Relaxed structures from a DFT study of a single Au adatom at an A step (with a square microfacet) of Au(111)

They can include metastable forms and reference structures, such as a clean host or a free molecule. Learned potentials proposed many of the starting structures, and made any amorphous part.

A clean slab (Au80), relaxed in r2SCAN+rVV10 with the first 40 atoms held:
80
Lattice="11.5985 0 0 0 11.9555 0 0 0 24.9" pbc="T T F"
Au 0 1.407 2
Au 2.9 1.407 2
Au 5.799 1.407 2
Au 8.699 1.407 2
Au 1.45 10.901 2.497
Au 4.349 10.901 2.497
Au 7.249 10.901 2.497
Au 10.149 10.901 2.497
Au 0 8.439 2.995
Au 2.9 8.439 2.995
Au 5.799 8.439 2.995
Au 8.699 8.439 2.995
Au 1.45 5.978 3.492
Au 4.349 5.978 3.492
Au 7.249 5.978 3.492
Au 10.149 5.978 3.492
Au 0 3.516 3.989
Au 2.9 3.516 3.989
Au 5.799 3.516 3.989
Au 8.699 3.516 3.989
Au 1.45 1.055 4.486
Au 4.349 1.055 4.486
Au 7.249 1.055 4.486
Au 10.149 1.055 4.486
Au 0 10.549 4.984
Au 2.9 10.549 4.984
Au 5.799 10.549 4.984
Au 8.699 10.549 4.984
Au 1.45 8.088 5.481
Au 4.349 8.088 5.481
Au 7.249 8.088 5.481
Au 10.149 8.088 5.481
Au 0 5.626 5.978
Au 2.9 5.626 5.978
Au 5.799 5.626 5.978
Au 8.699 5.626 5.978
Au 1.45 3.165 6.476
Au 4.349 3.165 6.476
Au 7.249 3.165 6.476
Au 10.149 3.165 6.476
Au 0 0.672 6.968
Au 2.9 0.672 6.968
Au 5.799 0.672 6.968
Au 8.699 0.672 6.968
Au 1.45 10.227 7.485
Au 4.349 10.227 7.485
Au 7.249 10.227 7.485
Au 10.149 10.227 7.485
Au 0 7.762 7.935
Au 2.9 7.762 7.935
Au 5.799 7.762 7.935
Au 8.699 7.762 7.935
Au 1.45 5.288 8.441
Au 4.349 5.288 8.441
Au 7.249 5.288 8.441
Au 10.149 5.288 8.441
Au 0 2.759 8.875
Au 2.9 2.759 8.875
Au 5.799 2.759 8.875
Au 8.699 2.759 8.875
Au 1.45 0.365 9.64
Au 4.349 0.365 9.64
Au 7.249 0.365 9.64
Au 10.149 0.365 9.64
Au 0 9.925 10.009
Au 2.9 9.925 10.009
Au 5.799 9.925 10.009
Au 8.699 9.925 10.009
Au 1.45 7.551 10.447
Au 4.349 7.551 10.447
Au 7.249 7.551 10.447
Au 10.149 7.551 10.447
Au 0 5.204 10.961
Au 2.9 5.204 10.961
Au 5.799 5.204 10.961
Au 8.699 5.204 10.961
Au 1.45 2.81 11.25
Au 4.349 2.81 11.25
Au 7.249 2.81 11.25
Au 10.149 2.81 11.25

A clean slab (Au80), relaxed in PBEsol with the first 40 atoms held:
80
Lattice="11.549 0 0 0 11.9044 0 0 0 24.7937" pbc="T T F"
Au 0 1.401 1.991
Au 2.887 1.401 1.991
Au 5.774 1.401 1.991
Au 8.662 1.401 1.991
Au 1.444 10.854 2.487
Au 4.331 10.854 2.487
Au 7.218 10.854 2.487
Au 10.105 10.854 2.487
Au 0 8.403 2.982
Au 2.887 8.403 2.982
Au 5.774 8.403 2.982
Au 8.662 8.403 2.982
Au 1.444 5.952 3.477
Au 4.331 5.952 3.477
Au 7.218 5.952 3.477
Au 10.105 5.952 3.477
Au 0 3.501 3.972
Au 2.887 3.501 3.972
Au 5.774 3.501 3.972
Au 8.662 3.501 3.972
Au 1.444 1.05 4.467
Au 4.331 1.05 4.467
Au 7.218 1.05 4.467
Au 10.105 1.05 4.467
Au 0 10.504 4.962
Au 2.887 10.504 4.962
Au 5.774 10.504 4.962
Au 8.662 10.504 4.962
Au 1.444 8.053 5.458
Au 4.331 8.053 5.458
Au 7.218 8.053 5.458
Au 10.105 8.053 5.458
Au 0 5.602 5.953
Au 2.887 5.602 5.953
Au 5.774 5.602 5.953
Au 8.662 5.602 5.953
Au 1.444 3.151 6.448
Au 4.331 3.151 6.448
Au 7.218 3.151 6.448
Au 10.105 3.151 6.448
Au 0 0.673 6.938
Au 2.887 0.673 6.938
Au 5.774 0.673 6.938
Au 8.662 0.673 6.938
Au 1.444 10.178 7.447
Au 4.331 10.178 7.447
Au 7.218 10.178 7.447
Au 10.105 10.178 7.447
Au 0 7.721 7.9
Au 2.887 7.721 7.9
Au 5.774 7.721 7.9
Au 8.662 7.721 7.9
Au 1.444 5.259 8.405
Au 4.331 5.259 8.405
Au 7.218 5.259 8.405
Au 10.105 5.259 8.405
Au 0 2.749 8.842
Au 2.887 2.749 8.842
Au 5.774 2.749 8.842
Au 8.662 2.749 8.842
Au 1.444 0.349 9.568
Au 4.331 0.349 9.568
Au 7.218 0.349 9.568
Au 10.105 0.349 9.568
Au 0 9.859 9.944
Au 2.887 9.859 9.944
Au 5.774 9.859 9.944
Au 8.662 9.859 9.944
Au 1.444 7.488 10.39
Au 4.331 7.488 10.39
Au 7.218 7.488 10.39
Au 10.105 7.488 10.39
Au 0 5.145 10.902
Au 2.887 5.145 10.902
Au 5.774 5.145 10.902
Au 8.662 5.145 10.902
Au 1.444 2.762 11.205
Au 4.331 2.762 11.205
Au 7.218 2.762 11.205
Au 10.105 2.762 11.205

A clean slab (Au80), relaxed in RPBE with the first 40 atoms held:
80
Lattice="11.8743 0 0 0 12.2398 0 0 0 25.4921" pbc="T T F"
Au 0 1.44 2.048
Au 2.969 1.44 2.048
Au 5.937 1.44 2.048
Au 8.906 1.44 2.048
Au 1.484 11.16 2.557
Au 4.453 11.16 2.557
Au 7.421 11.16 2.557
Au 10.39 11.16 2.557
Au 0 8.64 3.066
Au 2.969 8.64 3.066
Au 5.937 8.64 3.066
Au 8.906 8.64 3.066
Au 1.484 6.12 3.575
Au 4.453 6.12 3.575
Au 7.421 6.12 3.575
Au 10.39 6.12 3.575
Au 0 3.6 4.084
Au 2.969 3.6 4.084
Au 5.937 3.6 4.084
Au 8.906 3.6 4.084
Au 1.484 1.08 4.593
Au 4.453 1.08 4.593
Au 7.421 1.08 4.593
Au 10.39 1.08 4.593
Au 0 10.8 5.102
Au 2.969 10.8 5.102
Au 5.937 10.8 5.102
Au 8.906 10.8 5.102
Au 1.484 8.28 5.611
Au 4.453 8.28 5.611
Au 7.421 8.28 5.611
Au 10.39 8.28 5.611
Au 0 5.76 6.12
Au 2.969 5.76 6.12
Au 5.937 5.76 6.12
Au 8.906 5.76 6.12
Au 1.484 3.24 6.63
Au 4.453 3.24 6.63
Au 7.421 3.24 6.63
Au 10.39 3.24 6.63
Au 0 0.69 7.121
Au 2.969 0.69 7.121
Au 5.937 0.69 7.121
Au 8.906 0.69 7.121
Au 1.484 10.47 7.652
Au 4.453 10.47 7.652
Au 7.421 10.47 7.652
Au 10.39 10.47 7.652
Au 0 7.942 8.12
Au 2.969 7.942 8.12
Au 5.937 7.942 8.12
Au 8.906 7.942 8.12
Au 1.484 5.408 8.64
Au 4.453 5.408 8.64
Au 7.421 5.408 8.64
Au 10.39 5.408 8.64
Au 0 2.81 9.089
Au 2.969 2.81 9.089
Au 5.937 2.81 9.089
Au 8.906 2.81 9.089
Au 1.484 0.382 9.862
Au 4.453 0.382 9.862
Au 7.421 0.382 9.862
Au 10.39 0.382 9.862
Au 0 10.183 10.238
Au 2.969 10.183 10.238
Au 5.937 10.183 10.238
Au 8.906 10.183 10.238
Au 1.484 7.769 10.698
Au 4.453 7.769 10.698
Au 7.421 7.769 10.698
Au 10.39 7.769 10.698
Au 0 5.388 11.234
Au 2.969 5.388 11.234
Au 5.937 5.388 11.234
Au 8.906 5.388 11.234
Au 1.484 2.952 11.517
Au 4.453 2.952 11.517
Au 7.421 2.952 11.517
Au 10.39 2.952 11.517
